Relaxed structures from a DFT study of the reaction B-O + H2 → B-H + H-O of one molecule with one B-O bond in borophosphosilicate glass with three B and two P to 14 Si (modelled as Si28B6P4O75)

They can include metastable forms, forms that only their symmetry keeps from distorting, and reference structures, such as a clean host or a free molecule. Many lattices were held, and may come from another functional. Learned potentials proposed many of the starting structures, and made any amorphous part.

A cell of the film with the gas or its products, at a minimum along the reaction's path (6 B, 2 H, 75 O, 4 P and 28 Si atoms), relaxed in r2SCAN+rVV10:
115
Lattice="11.586 -0.1033 0.2494 -0.1051 11.793 0.2544 0.2481 0.2535 11.7058" pbc="T T T"
Si 7.301 2.329 0.435
O 8.389 1.118 0.455
O -0.005 9.64 0.458
Si 1.859 6.961 0.758
O 0.284 6.7 0.937
O 2.159 8.585 0.874
O 1.907 11.075 0.86
O 5.904 1.727 1.03
O 9.583 7.952 1.081
Si 5.426 10.267 1.202
O 7.794 3.561 1.336
B 5.955 7.625 1.35
O 7.02 10.589 1.266
O 5.183 8.73 1.621
O 0.127 0.925 1.676
O 9.59 5.398 1.82
Si 10.4 6.763 1.827
Si 1.495 0.11 1.923
O 2.723 6.223 1.913
O 2.637 1.18 2.246
O 4.766 11.287 2.278
Si 5.553 0.934 2.398
O 10.04 2.819 2.411
Si 8.958 4.019 2.359
O 6.15 6.739 2.369
O 9.406 0.212 2.935
Si 10.551 1.374 2.9
O 6.881 0.773 3.267
B 3.226 1.725 3.34
O 4.584 1.804 3.36
O 10.65 7.283 3.376
O 1.167 10.837 3.358
Si 2.73 6.219 3.539
O 8.29 4.27 3.801
Si 5.707 7.024 3.921
Si 8.166 0.153 3.975
O 1.409 7.113 3.962
O 4.096 6.875 4.08
O 2.554 4.774 4.195
O 2.518 2.208 4.392
O 6.094 8.511 4.375
O 11.023 1.535 4.467
O 11.285 5.112 4.532
P 11.491 6.553 4.481
B 1.525 10.524 4.631
O 7.8 10.441 4.738
O 6.532 5.997 4.832
Si 7.563 4.795 5.132
O 2.769 10.845 5.089
O 8.545 1.108 5.232
Si 2.823 3.566 5.225
Si 6.557 9.65 5.401
O 0.577 9.901 5.388
O 5.35 10.716 5.612
Si 10.004 1.587 5.731
O 4.356 3.713 5.71
O 6.73 3.577 5.775
O 11.131 7.349 5.762
B 5.512 3.137 6.176
O 8.682 5.271 6.223
Si 0.343 8.621 6.329
Si 3.874 10.694 6.27
O 9.961 3.01 6.445
O 1.819 3.521 6.497
O 1.746 8.015 6.806
O 6.994 8.977 6.804
O 10.485 0.496 6.857
O 3.806 0.134 7.029
O 3.752 9.279 7.036
O 5.494 2.105 7.06
Si 9.445 4.288 7.273
B 2.862 8.374 7.514
H 1.521 10.649 7.658
O 0.86 1.352 7.833
O 10.947 8.884 7.774
Si 4.399 1.324 7.947
Si 1.721 2.742 7.912
O 10.779 4.964 7.96
P 10.961 0.798 8.325
O 3.179 2.289 8.408
O 8.38 3.916 8.414
Si 7.237 9.276 8.368
H 1.698 10.469 8.359
O 8.693 9.955 8.568
O 3.138 7.743 8.68
O 1.062 6.123 8.884
Si 10.236 9.709 8.935
O 6.071 10.266 8.893
O 0.925 3.692 8.954
O 5.824 4.42 8.954
O 10.159 1.723 9.11
O 3.558 5.195 9.077
O 7.215 7.919 9.228
O 10.964 11.155 9.174
O 5.13 0.781 9.269
P 11.591 4.863 9.307
B 4.889 5.314 9.389
Si 2.565 6.445 9.44
Si 7.345 4.242 9.582
Si 5.894 11.35 10.082
O 5.247 6.401 10.158
O 7.715 5.631 10.35
O 10.419 8.877 10.31
Si 6.767 6.935 10.418
O 2.054 10.057 10.367
O 10.803 4.919 10.525
O 7.394 11.768 10.539
O 7.262 3.044 10.637
O 2.535 6.673 11.027
O 5.145 10.749 11.394
O 6.777 7.706 11.829
Si 10.361 9.4 11.835
P 1.751 10.038 11.789
O 9.546 10.774 11.843
Si 8.219 11.659 11.932

A cell of the film after the reaction (6 B, 2 H, 75 O, 4 P and 28 Si atoms), relaxed in r2SCAN+rVV10:
115
Lattice="11.586 -0.1033 0.2494 -0.1051 11.793 0.2544 0.2481 0.2535 11.7058" pbc="T T T"
O 0.025 9.646 0.349
O 8.379 1.214 0.373
Si 7.258 2.399 0.378
Si 1.818 6.88 0.785
O 0.234 6.67 0.9
O 5.887 1.778 1.004
O 2.12 8.512 0.967
O 1.914 11.025 0.967
O 9.59 8.019 1.056
Si 5.479 10.335 1.199
O 7.07 10.673 1.239
O 7.763 3.623 1.281
B 5.987 7.692 1.34
O 5.234 8.804 1.638
O 0.113 0.918 1.683
O 9.505 5.466 1.804
Si 10.361 6.8 1.807
O 2.687 6.115 1.903
Si 1.451 0.086 2.013
O 2.608 1.132 2.332
O 10.034 2.86 2.307
Si 8.934 4.048 2.311
O 6.179 6.788 2.34
O 4.806 11.346 2.273
Si 5.551 1.011 2.389
O 9.368 0.276 2.909
Si 10.522 1.429 2.861
O 6.874 0.897 3.274
O 4.563 1.879 3.332
O 10.649 7.319 3.347
B 3.214 1.722 3.391
O 1.067 10.816 3.431
Si 2.725 6.179 3.532
O 8.283 4.22 3.777
Si 5.709 7.026 3.896
O 1.401 7.083 3.911
Si 8.135 0.2 3.959
O 4.101 6.846 4.011
O 2.552 4.747 4.205
O 11.275 5.062 4.317
O 10.979 1.631 4.424
P 11.486 6.502 4.403
O 6.066 8.499 4.401
O 2.53 2.182 4.468
B 1.468 10.452 4.692
O 7.715 10.481 4.655
O 6.535 5.973 4.779
Si 7.557 4.772 5.099
O 2.699 10.832 5.136
O 8.547 1.084 5.258
Si 2.829 3.568 5.257
O 0.556 9.739 5.403
Si 6.512 9.68 5.386
O 5.295 10.724 5.623
Si 10.004 1.6 5.721
O 4.36 3.727 5.739
O 11.128 7.18 5.74
O 6.73 3.563 5.769
B 5.513 3.129 6.18
O 8.68 5.256 6.186
Si 0.345 8.441 6.338
Si 3.823 10.658 6.314
O 9.93 2.989 6.503
O 1.809 3.567 6.515
O 10.583 0.493 6.778
O 1.751 7.845 6.825
O 7.038 9.046 6.78
O 3.716 9.23 7.042
O 3.749 0.129 7.06
O 5.487 2.087 7.053
Si 9.402 4.292 7.279
B 2.459 8.845 7.608
O 10.866 8.683 7.738
O 0.917 1.364 7.82
Si 4.375 1.325 7.942
Si 1.73 2.775 7.92
H 1.76 9.812 7.874
O 10.736 4.959 7.981
P 11.052 0.706 8.262
Si 7.313 9.373 8.33
O 3.199 2.348 8.411
O 8.311 3.965 8.413
O 8.764 10.085 8.492
O 3.546 5.572 8.839
Si 10.279 9.663 8.843
O 5.751 4.605 8.889
O 0.96 6.169 8.948
O 6.108 10.307 8.874
O 0.922 3.723 8.962
O 2.717 8.175 8.998
O 11.181 11.026 8.984
O 10.19 1.505 9.122
B 4.871 5.599 9.224
O 7.392 8.04 9.233
O 5.108 0.794 9.271
P 11.541 4.858 9.33
Si 2.445 6.61 9.436
Si 7.25 4.336 9.549
H 2.582 8.961 9.729
O 5.261 6.681 9.977
Si 5.913 11.386 10.064
O 7.652 5.702 10.335
O 10.395 8.898 10.268
Si 6.8 7.071 10.369
O 10.742 4.862 10.542
O 2.28 10.032 10.5
O 7.412 11.82 10.499
O 7.133 3.133 10.599
O 2.532 6.638 11.045
O 5.188 10.777 11.387
O 6.784 7.792 11.804
Si 10.354 9.446 11.778
O 9.589 10.85 11.796
P 1.802 9.999 11.895
Si 8.252 11.737 11.88

A cell of the film with the gas or its products, at a minimum along the reaction's path (6 B, 2 H, 75 O, 4 P and 28 Si atoms), relaxed in r2SCAN+rVV10:
115
Lattice="11.5217 0.0742 -0.0318 0.0749 11.6752 -0.374 -0.0308 -0.3733 11.58" pbc="T T T"
O 6.309 11.267 0.086
O 2.074 3.301 0.226
Si 8.444 8.149 0.224
O 3.827 10.47 0.273
Si 0.291 0.702 0.426
Si 7.25 0.851 0.351
Si 3.634 3.717 0.356
O 3.867 5.328 0.352
O 1.808 6.669 0.367
O 9.103 9.603 0.4
O 4.103 7.784 0.716
O 11.139 11.266 0.804
P 3.256 6.632 0.961
O 8.629 0.506 1.117
O 6.571 2.111 1.134
O 9.384 5.15 1.105
Si 5.102 10.96 1.116
Si 9.599 10.913 1.184
B 1.201 3.125 1.272
O 0.415 2.02 1.354
O 8.25 7.473 1.692
O 4.212 3.213 1.77
O 4.636 0.69 2.232
Si 5.337 2.143 2.19
O 1.171 4.061 2.26
Si 8.783 6.058 2.304
O 5.718 10.007 2.273
O 2.96 6.346 2.478
H 4.636 8.114 2.844
O 9.504 10.668 2.775
O 7.508 5.328 2.98
O 10.002 6.298 3.336
O 5.236 5.46 3.492
H 4.465 8.14 3.569
B 5.556 10.005 3.635
O 5.835 2.573 3.673
B 6.506 5.914 3.705
Si 1.445 3.884 3.844
Si 3.706 5.769 3.817
Si 10.31 10.954 4.14
O 11.417 0.328 4.197
O 1.503 2.313 4.158
O 2.911 4.441 4.233
O 4.411 10.536 4.168
O 6.744 6.953 4.536
O 6.54 9.537 4.451
O 0.324 4.714 4.644
O 10.977 9.595 4.722
Si 10.557 5.757 4.753
Si 1.002 1.078 5.049
O 3.483 6.823 5.068
O 6.919 0.959 5.159
P 5.827 2.1 5.159
O 4.466 1.359 5.34
Si 7.16 8.304 5.278
O 8.753 8.432 5.311
O 9.311 11.546 5.265
O 2.215 0.099 5.445
O 9.364 4.916 5.431
Si 3.796 -0.106 5.638
O 10.987 7.064 5.617
Si 10.298 8.523 5.729
O 6.069 3.145 6.136
Si 8.21 0.98 6.198
O 8.876 2.438 6.154
O 0.32 1.688 6.375
P 4.069 6.587 6.512
O 5.259 5.748 6.572
Si 9.227 3.917 6.699
O 6.711 8.333 6.839
O 4.187 11.066 6.758
O 4.341 8.025 7.066
O 10.462 9.052 7.244
O 2.853 6.036 7.333
O 1.803 3.633 7.379
O 10.709 3.912 7.395
Si 0.425 2.827 7.497
O 7.638 0.506 7.614
B 5.651 8.076 7.64
O 8.168 4.586 7.686
Si 2.721 4.66 8.212
O 10.951 -0.17 8.481
O 4.122 3.97 8.503
Si 10.314 10.057 8.475
Si 4.608 -0.215 8.62
O 4.817 1.389 8.596
O 6.102 10.743 8.573
O 9.473 1.85 8.865
O 0.459 1.988 8.928
O 8.769 10.352 8.859
Si 7.494 -0.226 9.038
O 5.747 7.907 8.972
P 10.72 1.195 9.232
Si 5.006 2.849 9.243
Si 7.575 4.537 9.175
O 6.528 3.328 9.326
O 3.595 10.966 9.328
O 2.02 5.059 9.603
O 6.862 5.929 9.566
O 11.186 9.489 9.704
O 0.535 7.238 9.839
B 6.577 7.233 9.826
B 0.738 8.583 9.94
O 8.821 4.323 10.188
O 1.978 9.06 10.243
O 7.458 0.727 10.357
Si 1.023 5.882 10.55
Si 2.81 10.401 10.619
O 10.817 0.853 10.733
O 4.429 2.685 10.751
O 11.299 4.998 10.874
O 7.057 7.888 10.93
O 9.434 6.802 10.993
Si 9.719 5.208 11.168
O 1.691 -0.127 11.463

A cell of the film after the reaction (6 B, 2 H, 75 O, 4 P and 28 Si atoms), relaxed in r2SCAN+rVV10:
115
Lattice="11.5217 0.0742 -0.0318 0.0749 11.6752 -0.374 -0.0308 -0.3733 11.58" pbc="T T T"
O 6.277 11.229 -0.076
O 1.998 3.318 0.209
O 3.738 10.563 0.194
Si 7.214 0.817 0.257
Si 8.46 8.125 0.276
Si 0.239 0.768 0.413
Si 3.577 3.605 0.41
O 1.873 6.65 0.432
O 9.127 9.568 0.472
O 4.23 7.639 0.565
O 3.865 5.188 0.684
O 11.11 11.304 0.769
O 8.577 0.474 1.047
P 3.312 6.6 1.027
Si 5.122 10.806 0.981
O 6.51 2.055 1.054
O 9.346 5.097 1.111
Si 9.581 10.935 1.18
B 1.148 3.161 1.279
O 0.382 2.044 1.397
H 5.166 8.68 1.45
O 4.057 2.826 1.731
O 8.228 7.428 1.724
O 5.562 9.511 1.827
Si 5.339 1.955 2.176
O 1.14 4.118 2.251
Si 8.763 6.006 2.318
O 4.903 0.409 2.362
O 3.04 6.635 2.565
O 9.489 10.786 2.781
O 7.491 5.282 3.005
O 10.001 6.275 3.317
O 5.821 2.565 3.601
O 5.248 5.621 3.568
H 4.81 8.233 3.696
Si 1.458 3.962 3.833
B 6.562 5.923 3.786
Si 3.716 5.917 3.88
O 2.926 4.55 4.145
Si 10.333 11.046 4.129
O 11.429 0.43 4.178
O 1.545 2.4 4.174
B 5.106 9.284 4.152
O 4.163 10.267 4.224
O 0.346 4.778 4.663
O 6.958 6.874 4.661
O 10.992 9.664 4.663
Si 10.564 5.806 4.753
O 6.302 9.432 4.815
O 7.017 0.992 5.047
Si 1.012 1.166 5.051
P 5.834 2.029 5.071
O 4.535 1.176 5.159
O 3.393 6.891 5.167
Si 3.831 11.485 5.214
O 8.752 8.603 5.38
O 2.197 0.168 5.456
O 9.379 4.992 5.47
Si 7.196 8.239 5.46
O 10.978 7.146 5.566
O 9.31 -0.051 5.679
Si 10.326 8.616 5.702
O 8.864 2.515 6.136
O 5.963 3.05 6.096
Si 8.23 1.042 6.165
O 0.324 1.78 6.375
O 5.198 5.719 6.533
P 4.058 6.626 6.567
Si 9.219 3.975 6.717
O 4.175 11.082 6.728
O 6.849 8.123 7.05
O 4.44 8.05 7.095
O 10.579 9.127 7.209
O 1.781 3.733 7.414
O 10.688 3.972 7.437
O 7.572 0.559 7.541
Si 0.416 2.9 7.517
O 2.874 6.13 7.469
O 8.129 4.611 7.698
B 5.703 8.011 7.763
Si 2.736 4.706 8.27
O 4.136 3.991 8.492
Si 10.337 10.081 8.464
O 6.095 10.742 8.513
Si 4.602 -0.198 8.578
O 11.056 -0.164 8.58
O 4.818 1.405 8.602
O 8.777 10.395 8.744
O 9.482 1.806 8.754
O 0.454 2.05 8.942
Si 7.482 -0.201 8.953
O 5.678 7.846 9.098
P 10.73 1.229 9.231
Si 5 2.864 9.248
Si 7.585 4.528 9.206
O 3.557 11.004 9.261
O 6.528 3.326 9.359
O 2.071 5.056 9.694
O 6.877 5.905 9.658
O 11.082 9.416 9.727
O 0.549 7.221 9.929
B 6.565 7.2 9.922
B 0.685 8.577 9.956
O 8.874 4.303 10.167
O 1.912 9.124 10.175
O 7.462 0.742 10.28
Si 2.732 10.474 10.534
Si 1.053 5.87 10.629
O 4.382 2.735 10.741
O 10.747 0.989 10.757
O 11.326 4.99 10.956
O 9.44 6.776 11.037
O 7.071 7.884 10.989
Si 9.731 5.182 11.193
O 1.608 -0.051 11.363

A cell of the film after the gas was taken out (6 B, 75 O, 4 P and 28 Si atoms), relaxed in r2SCAN+rVV10:
113
Lattice="11.5217 0.0742 -0.0318 0.0749 11.6752 -0.374 -0.0308 -0.3733 11.58" pbc="T T T"
O 2.002 3.356 0.212
Si 8.514 8.113 0.24
O 4.207 7.685 0.253
O 3.777 10.421 0.319
O 6.332 11.059 0.258
Si 7.181 0.7 0.378
Si 3.586 3.651 0.377
O 1.866 6.629 0.368
Si 0.306 0.744 0.465
O 9.197 9.546 0.48
O 3.9 5.231 0.579
O 11.164 11.292 0.829
P 3.361 6.67 0.851
O 8.631 0.453 1.038
O 9.488 5.101 1.071
O 6.482 1.954 1.15
Si 5.058 10.764 1.219
Si 9.626 10.915 1.195
B 1.144 3.191 1.274
O 0.389 2.067 1.394
O 4.083 2.942 1.734
O 8.28 7.39 1.676
Si 5.269 1.978 2.226
O 1.103 4.147 2.247
Si 8.835 5.975 2.266
O 4.69 0.483 2.402
O 3.186 6.761 2.416
O 5.444 9.67 2.355
O 9.49 10.773 2.795
O 7.559 5.213 2.911
O 10.025 6.256 3.315
O 5.303 5.58 3.422
O 5.752 2.542 3.674
B 6.614 5.868 3.663
Si 3.787 5.978 3.723
B 5.325 9.777 3.718
Si 1.467 4.015 3.818
O 2.922 4.671 4.055
Si 10.328 11.081 4.138
O 11.395 0.491 4.152
O 1.589 2.453 4.19
O 4.203 10.355 4.246
O 7.001 6.825 4.539
O 6.305 9.332 4.545
O 0.364 4.798 4.69
O 11.011 9.721 4.705
Si 10.569 5.811 4.762
Si 0.991 1.213 5.026
O 3.607 6.996 5.007
O 6.961 0.98 5.137
P 5.794 2.041 5.154
O 8.746 8.616 5.233
O 4.491 1.205 5.311
Si 7.193 8.22 5.294
Si 3.766 11.501 5.281
O 2.142 0.171 5.433
O 9.391 4.987 5.483
O 10.962 7.17 5.554
O 9.284 -0.025 5.674
Si 10.293 8.636 5.673
Si 8.212 1.044 6.223
O 8.835 2.521 6.204
O 5.965 3.081 6.151
O 0.281 1.81 6.344
P 4.144 6.629 6.448
O 5.302 5.745 6.455
Si 9.205 3.994 6.746
O 4.014 11.056 6.804
O 6.838 8.179 6.881
O 4.446 8.021 7.094
O 2.908 6.048 7.221
O 10.452 9.106 7.207
O 1.773 3.7 7.4
Si 0.396 2.895 7.517
O 10.669 3.97 7.478
O 7.616 0.544 7.622
O 8.115 4.651 7.713
B 5.75 8.029 7.677
Si 2.769 4.708 8.163
O 4.152 3.967 8.428
O 6.056 10.686 8.447
O 10.938 -0.153 8.501
Si 10.284 10.075 8.46
Si 4.559 -0.227 8.616
O 4.812 1.372 8.595
Si 7.507 11.414 8.629
O 8.732 10.351 8.826
O 9.437 1.839 8.933
O 0.433 2.009 8.916
O 5.814 7.885 9.009
Si 4.995 2.845 9.222
Si 7.561 4.528 9.218
P 10.709 1.209 9.256
O 6.527 3.3 9.345
O 3.619 10.99 9.404
O 2.135 5.157 9.573
O 6.829 5.883 9.695
O 11.119 9.472 9.696
B 6.604 7.212 9.895
O 0.552 7.257 9.858
B 0.699 8.608 9.946
O 8.852 4.309 10.172
O 1.917 9.132 10.248
O 7.291 0.6 10.376
Si 1.084 5.899 10.532
O 4.361 2.719 10.711
Si 2.792 10.425 10.664
O 10.857 0.872 10.752
O 11.363 4.984 10.799
O 7.136 7.901 10.949
O 9.494 6.777 10.987
Si 9.787 5.182 11.13
O 1.725 -0.067 11.535

A cell of the film with the gas or its products, at a minimum along the reaction's path (6 B, 2 H, 75 O, 4 P and 28 Si atoms), relaxed in r2SCAN+rVV10:
115
Lattice="11.6022 -0.2262 0.2442 -0.2275 11.764 -0.137 0.246 -0.1383 11.7051" pbc="T T T"
O 1.506 8.927 -0.003
Si 5.86 8.579 0.124
O 8.358 1.602 0.335
O 10.726 0.504 0.367
O 4.846 9.808 0.362
O 5.24 7.149 0.586
O 9.835 3.69 0.673
O 2.578 3.43 0.821
O 8.284 10.87 0.773
Si 10.254 5.22 0.953
O 7.217 8.778 0.98
Si 9.28 0.515 1.087
O 0.188 5.548 1.214
O 4.819 0.612 1.325
P 1.937 9.175 1.461
B 7.922 9.804 1.537
O 2.615 10.593 1.484
Si 4.256 10.815 1.465
O 4.426 4.885 1.739
O 6.942 5.616 1.877
Si 5.407 6.173 1.873
H 0.478 2.783 2.047
P 3.06 4.163 1.979
O 2.784 8.115 2.008
O 9.312 5.885 2.07
O 0.571 9.342 2.213
B 0.932 5.92 2.299
B 8.04 6.232 2.414
O 2.133 5.293 2.573
O 9.469 0.904 2.66
H 0.217 2.665 2.737
O 8.283 9.762 2.847
O 4.987 10.452 2.851
O 3.31 3.263 3.237
O 0.49 6.855 3.19
O 5.101 6.912 3.254
O 7.875 7.21 3.34
Si 0.126 8.396 3.504
Si 8.587 8.561 3.885
O 10.164 8.327 3.96
O 7.469 0.975 4.077
P 9.032 0.842 4.157
Si 4.57 10.322 4.403
O 2.973 10.504 4.45
O 5.287 2.287 4.642
O 9.454 2.248 4.742
Si 3.776 2.838 4.735
Si 4.957 7.285 4.802
O 0.87 8.966 4.791
O 9.331 11.496 4.803
O 4.986 8.889 4.99
Si 6.282 1.144 5.194
O 0.301 1.979 5.242
O 5.309 11.49 5.243
O 2.868 1.639 5.315
O 3.551 6.686 5.322
O 7.919 8.781 5.337
O 1.306 5.123 5.468
Si 1.82 10.044 5.488
O 3.688 4.114 5.725
O 6.218 6.738 5.688
Si 10.55 2.495 5.937
O 10.69 4.106 6.003
Si 2.803 5.446 6.016
O 1.081 11.405 5.955
Si 1.486 1.244 6.059
B 11.611 5.095 6.07
Si 7.435 7.606 6.338
O 11.238 6.349 6.512
O 6.913 1.617 6.599
O 8.745 6.626 6.626
O 2.537 9.261 6.696
P 10.094 7.093 7.296
O 10.102 1.975 7.385
O 10.319 8.527 7.352
O 1.419 1.839 7.559
O 2.673 5.772 7.582
O 6.952 8.2 7.745
Si 6.852 1.353 8.192
Si 3.055 9.421 8.197
O 4.488 8.742 8.414
O 5.702 0.271 8.516
O 3.092 11.003 8.524
O 8.247 0.758 8.726
O 10.056 6.38 8.704
Si 9.732 1.379 8.832
O 3.613 1.842 8.937
Si 5.817 7.944 8.852
Si 2.049 2.266 8.984
O 6.516 2.729 8.978
O 5.523 6.361 9.026
Si 2.21 5.415 9.088
Si 4.267 0.394 9.232
O 1.928 3.84 9.179
O 1.974 8.741 9.168
O 10.717 0.228 9.394
O 0.837 6.138 9.476
O 9.768 2.594 9.921
B 4.746 5.6 9.855
O 3.414 5.891 10.047
Si 11.008 6.557 10.025
O 1.268 1.525 10.187
O 6.408 8.457 10.256
Si 0.966 9.183 10.33
O 0.638 10.735 10.329
O 11.211 8.102 10.447
Si 6.276 3.283 10.488
O 5.26 4.509 10.463
Si 11.741 0.17 10.655
O 4.393 0.227 10.832
O 7.709 3.737 11.097
O 10.279 5.832 11.246
Si 9.043 2.866 11.35
O 5.672 2.151 11.465
B 5.033 1.002 11.765

A cell of the film with the gas or its products, at a minimum along the reaction's path (6 B, 2 H, 75 O, 4 P and 28 Si atoms), relaxed in r2SCAN+rVV10:
115
Lattice="11.6022 -0.2262 0.2442 -0.2275 11.764 -0.137 0.246 -0.1383 11.7051" pbc="T T T"
Si 5.857 8.467 0.12
O 1.429 8.869 0.088
O 10.713 0.507 0.344
O 8.326 1.572 0.335
O 4.779 9.645 0.315
O 5.319 7.005 0.598
O 9.69 3.711 0.69
O 8.316 10.833 0.792
Si 10.224 5.211 0.855
O 0.218 5.455 0.892
O 7.195 8.768 0.973
Si 9.273 0.5 1.08
O 3.324 2.63 1.068
O 4.992 0.461 1.25
O 2.621 10.583 1.441
Si 4.266 10.717 1.404
P 1.918 9.172 1.533
O 2.368 4.906 1.609
B 7.8 9.84 1.564
O 4.8 4.613 1.678
B 1.006 4.774 1.762
P 3.47 3.824 1.891
O 7.175 5.661 1.904
Si 5.587 6.035 1.868
O 9.52 5.969 2.112
O 2.763 8.139 2.125
O 0.583 9.446 2.295
B 8.228 6.327 2.457
H 0.554 4.047 2.598
O 9.482 0.902 2.652
O 4.95 10.333 2.805
O 7.912 9.886 2.921
H 10.864 6.423 3.183
O 5.144 6.699 3.248
O 3.382 3.564 3.432
O 0.039 7.004 3.412
O 8.055 7.307 3.369
Si -0.015 8.611 3.594
Si 8.495 8.777 3.939
O 10.079 8.882 3.936
O 7.434 1.019 4.013
P 8.989 0.854 4.136
Si 4.569 10.223 4.359
O 2.986 10.458 4.506
O 5.264 2.235 4.696
O 9.426 2.248 4.731
Si 3.789 2.853 4.847
Si 4.988 7.169 4.773
O 9.226 11.498 4.807
O 4.981 8.774 4.915
O 0.819 9.029 4.877
Si 6.274 1.068 5.17
O 0.245 1.893 5.229
O 5.35 11.388 5.171
O 2.814 1.647 5.268
O 3.605 6.567 5.337
O 7.837 8.82 5.406
O 1.353 5.065 5.466
O 6.273 6.661 5.646
Si 1.842 10.033 5.567
B 0.052 5.284 5.807
Si 10.531 2.476 5.921
O 10.718 4.084 5.949
O 3.698 4.025 5.96
Si 1.465 1.245 6.065
Si 2.817 5.392 6.091
O 1.146 11.408 6.063
Si 7.452 7.549 6.328
O 8.81 6.617 6.533
O 6.918 1.478 6.585
O 11.303 6.289 6.569
O 2.533 9.182 6.746
P 10.136 7.08 7.254
O 10.369 8.513 7.277
O 10.072 1.995 7.385
O 1.385 1.926 7.53
O 2.608 5.811 7.627
O 6.965 8.04 7.77
Si 6.848 1.3 8.186
Si 3.075 9.344 8.241
O 4.504 8.641 8.427
O 3.123 10.932 8.523
O 5.704 0.246 8.609
O 8.249 0.733 8.741
O 10.018 6.419 8.681
Si 9.727 1.369 8.828
O 3.59 1.789 8.879
O 6.525 2.736 8.869
Si 5.816 7.815 8.864
Si 2.044 2.264 8.966
O 5.5 6.234 9.046
Si 2.167 5.42 9.131
O 1.958 3.832 9.232
Si 4.236 0.355 9.262
O 2.014 8.697 9.261
O 10.732 0.221 9.371
O 0.766 6.091 9.514
O 9.751 2.571 9.936
B 4.685 5.506 9.867
Si 10.953 6.572 10.01
O 3.378 5.886 10.088
O 1.266 1.512 10.167
O 6.43 8.319 10.259
O 0.648 10.715 10.345
Si 6.242 3.206 10.401
O 5.125 4.354 10.429
O 11.202 8.103 10.445
Si 0.972 9.157 10.39
Si 11.744 0.149 10.643
O 4.236 0.219 10.869
O 7.645 3.72 11.04
O 10.142 5.858 11.197
O 5.788 1.968 11.309
Si 8.964 2.839 11.334
B 5.024 0.937 11.746

A cell of the film after the reaction (6 B, 2 H, 75 O, 4 P and 28 Si atoms), relaxed in r2SCAN+rVV10:
115
Lattice="11.6022 -0.2262 0.2442 -0.2275 11.764 -0.137 0.246 -0.1383 11.7051" pbc="T T T"
B 4.483 1.427 0.231
Si 5.775 8.559 0.159
O 1.285 8.931 0.15
O 10.694 0.495 0.32
O 8.313 1.575 0.304
O 4.748 9.794 0.303
O 9.63 3.712 0.741
O 5.197 7.116 0.681
O 3.452 2.558 0.779
O 8.279 10.841 0.776
Si 10.178 5.213 0.887
O 0.168 5.376 0.991
O 7.115 8.807 1.025
Si 9.249 0.502 1.055
O 4.842 0.644 1.375
O 2.565 10.648 1.437
Si 4.213 10.867 1.396
B 0.943 4.385 1.46
O 2.308 4.656 1.508
O 4.748 4.602 1.553
P 1.838 9.27 1.558
B 7.838 9.828 1.567
P 3.515 3.703 1.732
H 0.534 3.325 1.825
O 7.083 5.639 1.819
Si 5.51 6.043 1.853
O 9.422 6.049 2.036
O 2.68 8.2 2.119
B 8.13 6.313 2.392
O 0.553 9.559 2.398
O 9.45 0.911 2.627
O 4.88 10.406 2.792
O 8.146 9.814 2.893
H 1.464 7.093 3.035
O 3.453 3.246 3.201
O 5.026 6.513 3.303
O 7.858 7.247 3.336
O 0.581 7.107 3.461
Si 0.066 8.623 3.69
Si 8.514 8.622 3.92
O 10.085 8.41 3.993
O 7.489 0.846 4.116
P 9.056 0.787 4.136
Si 4.502 10.224 4.338
O 2.922 10.458 4.538
O 5.336 2.174 4.673
O 9.427 2.2 4.738
Si 3.863 2.8 4.735
O 9.432 11.449 4.737
Si 4.927 7.149 4.784
O 4.946 8.754 4.796
O 0.63 9.311 5.012
Si 6.289 0.98 5.22
O 5.296 11.337 5.207
O 2.843 1.696 5.28
O 0.269 1.938 5.252
O 1.322 5.05 5.445
O 3.512 6.663 5.398
O 7.83 8.782 5.371
O 3.771 4.111 5.661
O 6.198 6.687 5.699
Si 1.804 10.154 5.672
Si 10.52 2.479 5.926
O 10.682 4.09 5.94
B 11.619 5.064 6.014
Si 2.804 5.367 6.031
Si 1.502 1.377 6.128
Si 7.416 7.557 6.344
O 1.245 11.557 6.256
O 11.255 6.319 6.468
O 8.746 6.583 6.55
O 6.853 1.384 6.664
O 2.494 9.264 6.824
P 10.088 7.043 7.242
O 10.284 8.478 7.335
O 10.044 2.001 7.382
O 1.403 2.186 7.532
O 2.66 5.558 7.613
O 6.976 8.107 7.784
Si 6.801 1.283 8.275
Si 3.073 9.357 8.316
O 4.491 8.616 8.408
O 10.044 6.309 8.638
O 3.148 10.907 8.714
O 5.697 0.238 8.811
O 8.232 0.769 8.802
Si 9.711 1.399 8.839
O 3.577 1.768 8.832
O 6.48 2.755 8.873
Si 5.826 7.849 8.875
Si 2.062 2.301 9.011
O 5.572 6.253 9.029
Si 2.22 5.383 9.155
O 10.715 0.234 9.336
O 2.033 8.66 9.33
Si 4.207 0.387 9.423
O 0.811 6.076 9.442
O 2.042 3.823 9.496
B 4.728 5.554 9.84
O 9.783 2.596 9.951
O 3.428 5.983 10.041
Si 10.978 6.506 9.965
O 1.256 1.475 10.14
O 6.368 8.35 10.301
O 0.576 10.684 10.284
Si 6.232 3.232 10.411
O 5.124 4.402 10.425
O 11.186 8.044 10.395
Si 0.921 9.137 10.385
Si 11.713 0.134 10.61
O 4.037 0.434 11.014
O 7.656 3.749 11.001
O 10.208 5.777 11.162
O 5.781 2.023 11.341
Si 8.954 2.855 11.332
